Relaxed structures from a DFT study of B on As's site in In3AlAs4 (P-43m)

They can include metastable forms and reference structures, such as a clean host or a free molecule. Learned potentials proposed many of the starting structures, and made any amorphous part.

A periodic cell (Al6As23BIn18, charge -2), relaxed in r2SCAN+rVV10:
48
Lattice="-5.9727 -5.9727 5.9727 -5.9727 5.9727 5.9727 -5.9727 0 -11.9455" pbc="T T T"
In -8.907 -0.016 -8.923
As -10.466 -1.448 -7.362
As -7.336 1.478 -7.44
Al -11.938 -0.012 -5.975
Al -6.011 -0.034 -5.985
In -8.919 2.996 -5.994
Al -11.738 -5.789 -5.774
In -9.193 -3.216 -5.777
B -10.534 -4.569 -4.568
As -7.476 -1.488 -4.599
As -4.555 1.42 -4.55
As -13.323 4.584 -4.572
As -13.32 -1.454 -4.504
As -10.512 1.452 -4.544
In -11.728 -3.207 -3.226
In -6.029 -2.981 -2.995
In -14.888 -0.016 -2.96
In -8.971 -0.034 -2.994
In -2.968 0.029 -2.967
In -11.956 3.007 -2.959
As -10.573 -1.487 -1.492
As -10.478 4.593 -1.461
As -16.495 -1.386 -1.384
As -4.545 -1.437 -1.438
As -7.403 1.425 -1.436
As -13.405 1.479 -1.388
In -8.967 -2.996 -0.053
Al -11.971 -0.033 -0.042
Al -5.959 0.011 0.01
In -8.974 3.002 -0.018
As -7.407 -1.439 1.418
As -10.541 1.429 1.409
As -4.511 1.431 1.449
As -7.396 4.546 1.431
As -13.416 -1.38 1.468
In -15.169 0.198 2.754
In -11.963 -2.967 2.965
In -5.966 -2.964 3.022
In -8.967 0.014 2.97
In -5.936 3.014 3.008
As -10.51 -1.432 4.547
As -13.434 1.367 4.476
As -7.397 1.439 4.536
As -7.346 -4.573 4.586
In -8.908 -2.975 5.976
Al -11.958 0.027 5.955
In -8.941 3.004 5.999
As -10.51 1.428 7.422

A periodic cell (Al6As23BIn18), relaxed in r2SCAN+rVV10:
48
Lattice="-5.9727 -5.9727 5.9727 -5.9727 5.9727 5.9727 -5.9727 0 -11.9455" pbc="T T T"
In -8.949 -0.05 -8.89
As -7.434 1.475 -7.371
As -10.48 -1.528 -7.283
Al -6.041 0.009 -5.965
In -9.027 3.037 -5.986
Al -11.846 -5.799 -5.869
Al -11.933 -0.041 -5.915
In -9.047 -3.313 -5.783
B -10.651 -4.547 -4.636
As -7.477 -1.495 -4.599
As -13.315 -1.519 -4.483
As -10.517 1.442 -4.517
As -4.592 1.465 -4.547
In -11.792 -3.279 -3.099
In -5.975 -2.954 -3.016
In -14.901 -0.041 -2.976
In -8.959 -0.032 -2.982
In -3.013 0.034 -2.997
In -11.965 3.053 -3.026
As -10.555 -1.505 -1.501
As -13.351 1.459 -1.458
As -7.403 1.453 -1.459
As -10.539 4.689 -1.521
As -4.543 -1.418 -1.436
Al -11.932 -0.015 -0.081
In -8.967 3.064 -0.082
In -8.97 -2.961 -0.007
Al -5.965 0.033 0.001
As -7.393 -1.414 1.431
As -1.427 -1.361 1.39
As -13.45 -1.317 1.394
As -10.523 1.465 1.362
As -7.413 4.578 1.41
As -4.524 1.418 1.477
In -15.039 0.307 2.828
In -5.975 -2.973 3.012
In -12.001 -2.895 2.96
In -8.965 0.049 2.952
In -5.986 3.004 2.98
As -7.409 -4.541 4.542
As -10.511 -1.401 4.534
As -13.386 1.46 4.518
As -7.378 1.409 4.561
In -8.958 -2.975 5.973
Al -11.941 0.036 5.962
In -8.949 2.988 5.975
As -10.493 1.436 7.424
As -10.578 -1.365 10.527

A periodic cell (Al6As23BIn18, charge -1, atomic moments summing to 0.6 μB), relaxed in r2SCAN+rVV10:
48
Lattice="-5.9727 -5.9727 5.9727 -5.9727 5.9727 5.9727 -5.9727 0 -11.9455" pbc="T T T"
In -8.934 -0.052 -8.905
As -7.395 1.465 -7.406
As -10.475 -1.511 -7.314
Al -6.024 -0.019 -5.984
In -8.978 3.018 -5.997
Al -11.941 -0.041 -5.946
Al -11.799 -5.804 -5.829
In -9.098 -3.28 -5.768
B -10.601 -4.572 -4.603
As -7.468 -1.499 -4.596
As -4.57 1.431 -4.554
As -13.32 -1.496 -4.487
As -10.515 1.437 -4.54
In -11.768 -3.255 -3.157
In -5.992 -2.973 -3.004
In -14.904 -0.033 -2.974
In -8.968 -0.041 -2.994
In -2.984 0.021 -2.988
In -11.962 3.018 -3.001
As -10.561 -1.508 -1.5
As -7.407 1.427 -1.451
As -10.509 4.64 -1.51
As -4.541 -1.43 -1.441
As -13.377 1.456 -1.427
Al -11.946 -0.034 -0.068
In -8.969 3.034 -0.06
In -8.965 -2.983 -0.029
Al -5.963 0.012 0.004
As -13.425 -1.361 1.423
As -7.399 -1.434 1.427
As -1.403 -1.383 1.393
As -10.531 1.447 1.374
As -7.4 4.551 1.416
As -4.518 1.411 1.461
In -15.079 0.258 2.781
In -5.971 -2.983 3.015
In -11.981 -2.95 2.961
In -8.968 0.032 2.953
In -5.962 2.994 2.992
As -10.509 -1.427 4.531
As -13.404 1.411 4.498
As -7.389 1.414 4.548
As -7.382 -4.565 4.562
In -8.933 -2.98 5.974
Al -11.946 0.018 5.952
In -8.944 2.994 5.98
As -10.502 1.427 7.413
As -10.558 -1.381 10.537

A periodic cell (Al12As47BIn36, charge -2), relaxed in r2SCAN+rVV10:
96
Lattice="5.9727 11.9455 5.9727 5.9727 5.9727 -11.9455 -5.9727 11.9455 -5.9727" pbc="T T T"
In 0.006 14.969 -14.914
As 1.467 16.544 -13.41
In 2.97 14.954 -11.971
Al -0.004 17.9 -11.963
In 2.989 20.906 -12.006
In 3.039 8.972 -11.945
Al 0.009 11.935 -11.937
In -2.981 14.923 -11.93
As 4.596 10.491 -10.476
As 1.43 13.38 -10.515
As -1.427 16.491 -10.501
As 4.544 16.492 -10.517
As 1.43 19.354 -10.538
As 4.537 22.455 -10.528
In 6.176 8.725 -9.19
In 0.019 8.951 -8.958
In 3.013 11.932 -8.976
In 5.985 14.932 -8.959
In 2.983 17.93 -8.964
In 0.004 20.899 -8.965
In 5.98 20.908 -8.961
In 2.997 23.901 -8.965
In 3.038 5.981 -8.942
In -2.967 11.952 -8.912
In -0.019 14.912 -8.931
As 7.35 10.463 -7.471
As 4.605 7.436 -7.423
As 1.446 10.518 -7.403
As 4.555 13.374 -7.395
As 1.43 16.499 -7.402
As 7.419 16.495 -7.401
As 4.555 19.345 -7.394
As 1.436 22.467 -7.407
As 7.416 22.463 -7.401
As 4.559 25.318 -7.395
As -1.448 13.407 -7.344
Al 0.012 5.963 -5.968
In 3.016 8.938 -5.994
In -2.966 8.996 -5.972
Al -0.017 11.926 -5.979
Al 5.997 11.913 -6.001
In 2.981 14.924 -5.97
In 9.003 14.956 -5.955
Al 5.992 17.915 -5.962
In 2.986 20.899 -5.963
Al -0.028 17.885 -5.949
Al -5.767 12.128 -5.769
In -3.216 14.696 -5.775
B -4.568 13.361 -4.57
As 7.408 13.376 -4.567
As -1.499 16.435 -4.598
As 10.563 16.535 -4.559
As 1.432 7.408 -4.544
As 4.544 10.527 -4.545
As -1.464 10.572 -4.508
As 1.408 13.381 -4.545
As 4.541 16.494 -4.54
As 1.407 19.349 -4.54
As 7.428 19.349 -4.548
As 4.541 22.463 -4.532
In -3.221 12.158 -3.221
In -2.985 5.996 -2.988
In 2.972 5.96 -2.961
In -0.024 8.982 -3.005
In 2.98 11.958 -2.99
In -0.062 14.934 -2.986
In 5.984 14.928 -2.988
In -2.98 17.878 -2.98
In 2.981 17.928 -2.978
In 0.005 3.001 -2.94
In 0.019 20.93 -2.944
As -1.485 13.318 -1.486
As 1.47 4.519 -1.38
As -1.416 7.409 -1.419
As 4.553 7.402 -1.42
As 1.429 10.52 -1.43
As 4.554 13.372 -1.421
As 1.418 16.482 -1.439
As 7.417 16.491 -1.434
As -1.424 19.339 -1.426
As 4.554 19.345 -1.419
As 1.415 22.507 -1.385
Al 0 5.945 -0.001
In 2.987 8.959 0.011
Al 5.985 11.943 0.016
Al -0.026 11.957 -0.026
In 2.985 14.935 0.004
Al 0.01 17.918 0.009
As 1.431 7.393 1.43
As 4.545 10.523 1.444
As 1.425 13.366 1.423
As 7.402 13.375 1.45
As 4.547 16.491 1.438
As 1.428 19.37 1.423
In 3.02 11.985 3.018
As 4.605 13.351 4.598

A periodic cell (Al12As47BIn36), relaxed in r2SCAN+rVV10:
96
Lattice="5.9727 11.9455 5.9727 5.9727 5.9727 -11.9455 -5.9727 11.9455 -5.9727" pbc="T T T"
B 1.388 19.273 -16.501
In -0.018 14.957 -14.928
In 2.982 23.867 -14.922
As 4.535 13.371 -13.376
As 1.454 16.509 -13.416
As 4.471 19.266 -13.433
As 4.534 25.306 -13.37
In 3.012 8.97 -11.96
Al 5.96 11.933 -11.955
In 2.967 14.948 -11.959
Al 0.005 17.909 -11.982
Al 5.94 17.92 -11.967
In 2.99 20.897 -11.999
Al 5.969 23.886 -11.938
As 4.574 10.493 -10.502
As 1.404 13.375 -10.495
As 7.397 13.36 -10.518
As -1.443 16.484 -10.521
As 4.534 16.482 -10.514
As 1.423 19.341 -10.536
As 7.386 19.337 -10.526
As 4.527 22.447 -10.528
As 7.386 25.334 -10.524
In 6.192 8.811 -9.218
In 3.009 5.978 -8.965
In 2.998 11.934 -8.966
In 5.976 14.927 -8.962
In 2.968 17.917 -8.964
In -0.002 20.89 -8.968
In 5.961 20.9 -8.961
In 2.979 23.89 -8.975
In 8.939 23.907 -8.966
In -3.001 11.94 -8.933
In -0.056 14.927 -8.917
In 8.967 17.946 -8.941
As 4.617 7.423 -7.48
As 7.356 10.458 -7.462
As 1.423 10.509 -7.411
As 4.543 13.367 -7.403
As 1.411 16.48 -7.394
As 7.401 16.491 -7.407
As 4.532 19.334 -7.397
As 10.546 19.315 -7.363
As 1.42 22.457 -7.407
As 7.392 22.461 -7.403
As 4.531 25.311 -7.402
As -1.511 13.378 -7.323
In -2.987 8.984 -5.979
In 3.025 8.954 -6.017
Al -0.034 11.92 -5.963
Al 5.983 11.918 -6.004
In 2.97 14.916 -5.964
In 8.982 14.955 -5.971
Al -0.036 17.886 -5.952
Al 5.971 17.909 -5.966
In 2.968 20.892 -5.97
Al 5.962 23.885 -5.966
Al -5.805 12.11 -5.81
In -3.22 14.773 -5.75
As 1.448 7.396 -4.553
As 7.4 13.371 -4.571
As -1.495 16.429 -4.566
As 10.543 16.524 -4.566
As 7.41 19.347 -4.558
As -1.47 10.532 -4.508
As 4.543 10.514 -4.549
As 1.399 13.366 -4.541
As 4.529 16.485 -4.543
As 1.397 19.338 -4.536
As 4.523 22.456 -4.536
In -3.207 12.124 -3.217
In -0.022 2.993 -2.952
In 2.981 5.958 -2.964
In -0.017 8.971 -2.996
In 2.972 11.948 -2.991
In -0.055 14.919 -2.966
In 5.969 14.921 -2.995
In 2.967 17.917 -2.98
In -0.007 20.919 -2.956
In 5.967 20.891 -2.993
As 1.442 4.504 -1.385
As 4.537 7.392 -1.416
As 1.422 10.512 -1.43
As 4.541 13.366 -1.429
As 1.411 16.476 -1.433
As 7.402 16.49 -1.444
As 4.537 19.337 -1.427
As 1.399 22.488 -1.398
In 2.977 8.961 0.012
Al 5.97 11.939 0.007
In 2.978 14.932 0.004
In 8.941 14.924 0
Al 5.973 17.912 0.003
As 4.534 10.519 1.44
As 7.384 13.373 1.444
As 4.537 16.491 1.434

A periodic cell (Al12As47BIn36, charge -1, atomic moments summing to 0.6 μB), relaxed in r2SCAN+rVV10:
96
Lattice="5.9727 11.9455 5.9727 5.9727 5.9727 -11.9455 -5.9727 11.9455 -5.9727" pbc="T T T"
B 1.386 19.283 -16.503
In 2.972 11.967 -14.935
In -0.013 14.958 -14.916
In 2.989 23.872 -14.914
As 4.539 13.381 -13.37
As 1.461 16.525 -13.418
As 4.482 19.279 -13.428
As 4.546 25.311 -13.362
In 3.018 8.964 -11.961
Al 5.956 11.929 -11.952
In 2.962 14.953 -11.96
Al 0.002 17.901 -11.975
Al 5.943 17.92 -11.967
In 2.99 20.896 -11.998
Al 5.978 23.888 -11.931
As 4.573 10.495 -10.499
As 1.405 13.38 -10.496
As 7.395 13.358 -10.517
As -1.442 16.486 -10.512
As 4.534 16.488 -10.512
As 1.421 19.346 -10.537
As 7.389 19.338 -10.524
As 4.528 22.453 -10.528
As 7.39 25.342 -10.519
In 6.193 8.803 -9.221
In 3.019 5.975 -8.957
In 3.001 11.938 -8.967
In 5.978 14.926 -8.962
In 2.968 17.922 -8.964
In 0 20.889 -8.963
In 5.964 20.902 -8.962
In 2.981 23.895 -8.97
In -2.992 11.941 -8.923
In -0.054 14.92 -8.911
In 8.973 17.945 -8.936
As 4.625 7.425 -7.471
As 7.359 10.463 -7.464
As 1.432 10.511 -7.408
As 4.547 13.371 -7.397
As 1.414 16.486 -7.394
As 7.406 16.489 -7.404
As 4.541 19.336 -7.395
As 10.556 19.311 -7.356
As 1.425 22.46 -7.406
As 7.396 22.463 -7.403
As 4.541 25.31 -7.397
As -1.501 13.386 -7.315
Al 0.009 5.96 -5.966
In 3.032 8.944 -6.014
In -2.974 8.981 -5.976
Al -0.026 11.915 -5.967
Al 5.985 11.91 -6.003
In 2.973 14.917 -5.964
In 8.988 14.951 -5.962
Al 5.98 17.907 -5.965
In 2.974 20.891 -5.968
Al 5.966 23.88 -5.961
Al -0.033 17.885 -5.949
Al -5.795 12.099 -5.795
In -3.22 14.768 -5.742
As 1.451 7.397 -4.55
As 7.399 13.369 -4.573
As -1.492 16.439 -4.565
As 10.548 16.523 -4.561
As 7.417 19.346 -4.556
As -1.466 10.543 -4.506
As 4.544 10.515 -4.544
As 1.4 13.372 -4.542
As 4.534 16.488 -4.541
As 1.4 19.342 -4.536
As 4.528 22.456 -4.53
In -3.199 12.133 -3.218
In 2.979 5.955 -2.954
In -0.013 8.969 -2.998
In 2.976 11.953 -2.991
In -0.052 14.922 -2.965
In 5.974 14.918 -2.993
In 2.975 17.922 -2.979
In 5.979 20.886 -2.991
In -0.018 2.988 -2.945
In 0.003 20.919 -2.949
As 1.443 4.509 -1.38
As 4.542 7.397 -1.411
As 1.427 10.515 -1.429
As 4.547 13.366 -1.421
As 1.416 16.482 -1.432
As 7.408 16.488 -1.441
As 4.549 19.336 -1.421
As 1.408 22.491 -1.389
In 2.979 8.957 0.018
Al 5.977 11.936 0.015
In 2.982 14.932 0.007
In 8.946 14.917 0.007
As 4.539 10.518 1.444
As 7.389 13.374 1.449
As 4.541 16.492 1.44

A periodic cell (Al6As23BIn18), relaxed in HSE06:
48
Lattice="-5.9727 -5.9727 5.9727 -5.9727 5.9727 5.9727 -5.9727 0 -11.9455" pbc="T T T"
In -8.961 -0.071 -8.896
As -7.461 1.457 -7.373
As -10.496 -1.562 -7.277
Al -6.038 0.014 -5.974
In -9.024 3.041 -5.987
Al -11.874 -5.77 -5.895
Al -11.944 -0.044 -5.926
In -9.006 -3.315 -5.789
B -10.674 -4.52 -4.633
As -7.45 -1.501 -4.583
As -13.325 -1.522 -4.492
As -10.517 1.439 -4.53
As -4.588 1.466 -4.549
In -11.83 -3.268 -3.075
In -5.952 -2.946 -3.001
In -14.909 -0.049 -2.985
In -8.967 -0.042 -3.001
In -3.019 0.026 -2.998
In -11.962 3.042 -3.026
As -10.547 -1.505 -1.496
As -13.35 1.441 -1.467
As -7.425 1.449 -1.468
As -10.537 4.694 -1.541
As -4.541 -1.408 -1.423
Al -11.919 -0.007 -0.073
In -8.955 3.07 -0.078
In -8.972 -2.955 0.002
Al -5.98 0.038 0.003
As -7.398 -1.416 1.437
As -1.419 -1.365 1.4
As -13.435 -1.328 1.386
As -10.509 1.477 1.371
As -7.413 4.578 1.418
As -4.531 1.418 1.478
In -14.98 0.301 2.844
In -5.979 -2.988 2.999
In -11.998 -2.913 2.969
In -8.961 0.045 2.962
In -5.984 3.007 2.991
As -7.435 -4.526 4.525
As -10.518 -1.404 4.531
As -13.37 1.487 4.535
As -7.384 1.418 4.56
In -8.967 -2.975 5.972
Al -11.94 0.031 5.965
In -8.941 3.006 5.971
As -10.483 1.442 7.413
As -10.575 -1.362 10.53

A periodic cell (Al6As23BIn18, charge -1, net moment 1 μB), relaxed in HSE06:
48
Lattice="-5.9727 -5.9727 5.9727 -5.9727 5.9727 5.9727 -5.9727 0 -11.9455" pbc="T T T"
As -7.375 -1.383 -10.54
In -8.945 -0.061 -8.901
As -7.405 1.45 -7.406
As -10.487 -1.525 -7.314
Al -11.943 -0.035 -5.953
Al -6.022 -0.018 -5.981
In -8.974 3.01 -5.997
Al -11.804 -5.791 -5.832
In -9.086 -3.284 -5.779
B -10.6 -4.563 -4.594
As -7.46 -1.502 -4.586
As -13.323 -1.498 -4.504
As -10.515 1.439 -4.539
As -4.569 1.435 -4.547
In -11.786 -3.254 -3.15
In -5.981 -2.972 -3.002
In -14.903 -0.044 -2.983
In -8.967 -0.041 -2.998
In -2.986 0.02 -2.984
In -11.964 3.014 -2.997
As -10.551 -1.506 -1.501
As -7.412 1.433 -1.455
As -10.514 4.64 -1.516
As -4.537 -1.43 -1.435
As -13.378 1.439 -1.436
Al -11.938 -0.032 -0.064
In -8.968 3.038 -0.066
In -8.968 -2.982 -0.024
Al -5.967 0.016 0.002
As -13.423 -1.365 1.415
As -7.399 -1.436 1.424
As -10.515 1.449 1.378
As -7.406 4.549 1.421
As -4.521 1.414 1.463
In -15.065 0.254 2.785
In -5.972 -2.987 3.006
In -11.981 -2.945 2.963
In -8.964 0.019 2.958
In -5.96 3 2.997
As -10.514 -1.425 4.535
As -13.401 1.429 4.5
As -7.395 1.42 4.542
As -7.389 -4.552 4.557
In -8.941 -2.982 5.973
Al -11.953 0.018 5.954
In -8.937 2.998 5.981
As -10.496 1.428 7.406
As -10.549 -1.381 10.543

A periodic cell (Al6As23BIn18, charge -2), relaxed in HSE06:
48
Lattice="-5.9727 -5.9727 5.9727 -5.9727 5.9727 5.9727 -5.9727 0 -11.9455" pbc="T T T"
As -7.354 -1.389 -10.532
In -8.92 -0.026 -8.918
As -10.478 -1.456 -7.36
As -7.349 1.466 -7.437
Al -11.939 -0.007 -5.975
Al -6.005 -0.03 -5.982
In -8.921 2.993 -5.995
Al -11.741 -5.785 -5.778
In -9.191 -3.22 -5.774
B -10.533 -4.57 -4.565
As -7.466 -1.485 -4.591
As -13.323 -1.456 -4.513
As -4.547 1.424 -4.54
As -10.507 1.451 -4.54
In -11.733 -3.213 -3.223
In -6.02 -2.981 -2.993
In -14.888 -0.022 -2.969
In -8.966 -0.035 -2.993
In -2.966 0.023 -2.965
In -11.96 3 -2.958
As -10.563 -1.485 -1.491
As -10.487 4.588 -1.465
As -16.488 -1.388 -1.388
As -4.543 -1.434 -1.433
As -7.406 1.431 -1.438
As -13.406 1.466 -1.394
In -8.968 -2.993 -0.048
Al -11.963 -0.031 -0.04
Al -5.963 0.015 0.01
In -8.975 3.007 -0.025
As -7.406 -1.44 1.421
As -10.529 1.435 1.41
As -7.398 4.544 1.431
As -13.411 -1.388 1.457
As -4.513 1.434 1.451
In -15.165 0.193 2.752
In -11.963 -2.964 2.966
In -5.964 -2.969 3.015
In -8.966 0.01 2.97
In -5.937 3.017 3.009
As -10.512 -1.428 4.546
As -13.433 1.383 4.48
As -7.402 1.442 4.533
As -7.356 -4.559 4.581
In -8.917 -2.973 5.974
Al -11.962 0.03 5.954
In -8.935 3.009 5.997
As -10.501 1.432 7.413

A periodic cell (Al6As23BIn18), relaxed in DD-RSH-CAM:
48
Lattice="-5.9727 -5.9727 5.9727 -5.9727 5.9727 5.9727 -5.9727 0 -11.9455" pbc="T T T"
In -8.962 -0.074 -8.892
As -7.461 1.454 -7.365
As -10.497 -1.56 -7.269
Al -6.038 0.014 -5.973
In -9.026 3.044 -5.985
Al -11.879 -5.772 -5.901
Al -11.941 -0.045 -5.924
In -9.004 -3.32 -5.79
B -10.682 -4.526 -4.64
As -7.447 -1.499 -4.591
As -4.594 1.463 -4.552
As -13.318 -1.522 -4.494
As -10.52 1.435 -4.532
In -11.83 -3.27 -3.069
In -5.952 -2.946 -3.001
In -14.906 -0.051 -2.986
In -8.966 -0.044 -3.001
In -3.021 0.025 -3.001
In -11.96 3.046 -3.027
As -10.551 -1.503 -1.492
As -13.343 1.438 -1.467
As -7.42 1.444 -1.465
As -10.538 4.703 -1.539
As -4.545 -1.404 -1.419
Al -11.917 -0.007 -0.073
In -8.957 3.072 -0.083
In -8.97 -2.955 0.004
Al -5.979 0.039 0.003
As -7.392 -1.411 1.435
As -1.415 -1.36 1.394
As -13.433 -1.32 1.384
As -10.513 1.475 1.365
As -7.409 4.58 1.414
As -4.533 1.412 1.476
In -14.983 0.308 2.842
In -5.977 -2.986 3
In -12 -2.911 2.969
In -8.962 0.046 2.962
In -5.984 3.006 2.99
As -7.434 -4.529 4.526
As -10.522 -1.4 4.535
As -13.365 1.482 4.54
As -7.379 1.412 4.565
In -8.968 -2.975 5.973
Al -11.94 0.031 5.966
In -8.94 3.005 5.971
As -10.485 1.437 7.41
As -10.581 -1.357 10.532

A periodic cell (Al6As23BIn18, charge -1, net moment 1 μB), relaxed in DD-RSH-CAM:
48
Lattice="-5.9727 -5.9727 5.9727 -5.9727 5.9727 5.9727 -5.9727 0 -11.9455" pbc="T T T"
In -8.944 -0.061 -8.9
As -7.403 1.45 -7.402
As -10.487 -1.522 -7.309
Al -11.942 -0.036 -5.952
Al -6.022 -0.019 -5.982
In -8.975 3.012 -5.996
Al -11.805 -5.792 -5.834
In -9.086 -3.285 -5.779
B -10.603 -4.566 -4.597
As -7.459 -1.499 -4.592
As -4.572 1.432 -4.551
As -13.319 -1.496 -4.504
As -10.517 1.436 -4.541
In -11.785 -3.255 -3.148
In -5.982 -2.972 -3.003
In -14.902 -0.044 -2.982
In -8.967 -0.042 -2.998
In -2.987 0.02 -2.985
In -11.963 3.016 -2.998
As -10.556 -1.504 -1.498
As -7.409 1.429 -1.452
As -10.514 4.645 -1.514
As -4.541 -1.427 -1.432
As -13.374 1.439 -1.434
Al -11.939 -0.032 -0.065
In -8.969 3.038 -0.067
In -8.967 -2.983 -0.025
Al -5.967 0.016 0.002
As -13.421 -1.361 1.415
As -7.396 -1.433 1.421
As -1.4 -1.38 1.4
As -10.52 1.447 1.375
As -7.403 4.551 1.418
As -4.522 1.411 1.461
In -15.067 0.256 2.784
In -5.971 -2.986 3.007
In -11.981 -2.946 2.962
In -8.965 0.02 2.957
In -5.96 2.999 2.996
As -10.516 -1.422 4.537
As -13.399 1.424 4.503
As -7.392 1.415 4.546
As -7.387 -4.556 4.559
In -8.94 -2.982 5.973
Al -11.953 0.018 5.954
In -8.938 2.998 5.981
As -10.499 1.425 7.404
As -10.554 -1.379 10.545

A periodic cell (Al6As23BIn18, charge -2), relaxed in DD-RSH-CAM:
48
Lattice="-5.9727 -5.9727 5.9727 -5.9727 5.9727 5.9727 -5.9727 0 -11.9455" pbc="T T T"
As -7.351 -1.387 -10.537
In -8.918 -0.025 -8.918
As -10.478 -1.452 -7.357
As -7.345 1.466 -7.434
Al -11.939 -0.007 -5.974
Al -6.005 -0.03 -5.983
In -8.921 2.995 -5.995
Al -11.741 -5.785 -5.778
In -9.191 -3.219 -5.775
B -10.535 -4.571 -4.567
As -7.465 -1.483 -4.597
As -13.32 -1.453 -4.513
As -10.51 1.449 -4.543
As -4.55 1.421 -4.544
In -11.733 -3.212 -3.223
In -6.022 -2.981 -2.993
In -14.889 -0.021 -2.967
In -8.967 -0.036 -2.993
In -2.966 0.023 -2.965
In -11.96 3.001 -2.959
As -10.568 -1.483 -1.489
As -10.487 4.591 -1.462
As -16.493 -1.385 -1.385
As -4.547 -1.432 -1.431
As -7.403 1.427 -1.435
As -13.404 1.467 -1.39
In -8.968 -2.993 -0.049
Al -11.965 -0.031 -0.04
Al -5.962 0.015 0.01
In -8.974 3.005 -0.024
As -7.404 -1.438 1.417
As -10.534 1.432 1.408
As -4.514 1.431 1.448
As -7.395 4.546 1.429
As -13.408 -1.384 1.457
In -15.165 0.192 2.753
In -11.962 -2.965 2.966
In -5.964 -2.969 3.016
In -8.966 0.011 2.97
In -5.937 3.016 3.009
As -10.514 -1.426 4.549
As -13.432 1.377 4.481
As -7.399 1.438 4.535
As -7.352 -4.564 4.584
In -8.915 -2.973 5.974
Al -11.962 0.03 5.955
In -8.936 3.008 5.997
As -10.505 1.428 7.412

A periodic cell (Al6As23BIn18, charge -1, atomic moments summing to 0.6 μB), relaxed in r2SCAN+rVV10:
48
Lattice="-5.9727 -5.9727 5.9727 -5.9727 5.9727 5.9727 -5.9727 0 -11.9455" pbc="T T T"
In -8.911 -0.022 -8.943
As -7.321 1.457 -7.458
As -10.506 -1.424 -7.395
Al -6.008 -0.033 -5.973
In -8.92 2.986 -6
Al -11.762 -5.835 -5.834
In -9.245 -3.128 -5.797
B -10.535 -4.617 -4.604
As -7.482 -1.479 -4.585
As -13.336 4.57 -4.577
As -13.303 -1.474 -4.537
As -10.518 1.449 -4.541
As -4.566 1.43 -4.543
In -11.679 -3.136 -3.162
In -6.031 -2.992 -2.995
In -14.885 -0.041 -2.971
In -8.961 -0.008 -2.991
In -2.984 0.015 -2.974
In -11.982 2.993 -2.955
As -10.54 -1.445 -1.45
As -16.487 -1.415 -1.411
As -4.56 -1.438 -1.44
As -7.398 1.436 -1.431
As -13.452 1.471 -1.37
As -10.514 4.554 -1.429
In -8.961 -3.002 -0.032
Al -11.999 -0.011 -0.017
Al -5.965 0.007 0.005
In -8.966 2.99 -0.009
As -7.402 -1.444 1.418
As -10.542 1.427 1.415
As -4.523 1.431 1.446
As -7.402 4.553 1.427
As -13.444 -1.37 1.47
In -15.218 0.165 2.831
In -11.972 -2.956 2.975
In -5.968 -2.99 3.001
In -8.971 -0.001 2.965
In -5.961 3.004 2.994
As -10.512 -1.43 4.548
As -13.443 1.376 4.482
As -7.414 1.434 4.53
As -7.36 -4.573 4.57
In -8.925 -2.996 5.965
Al -11.964 0.017 5.951
Al -5.973 0.01 5.958
In -8.953 3 5.98
As -10.499 1.412 7.406
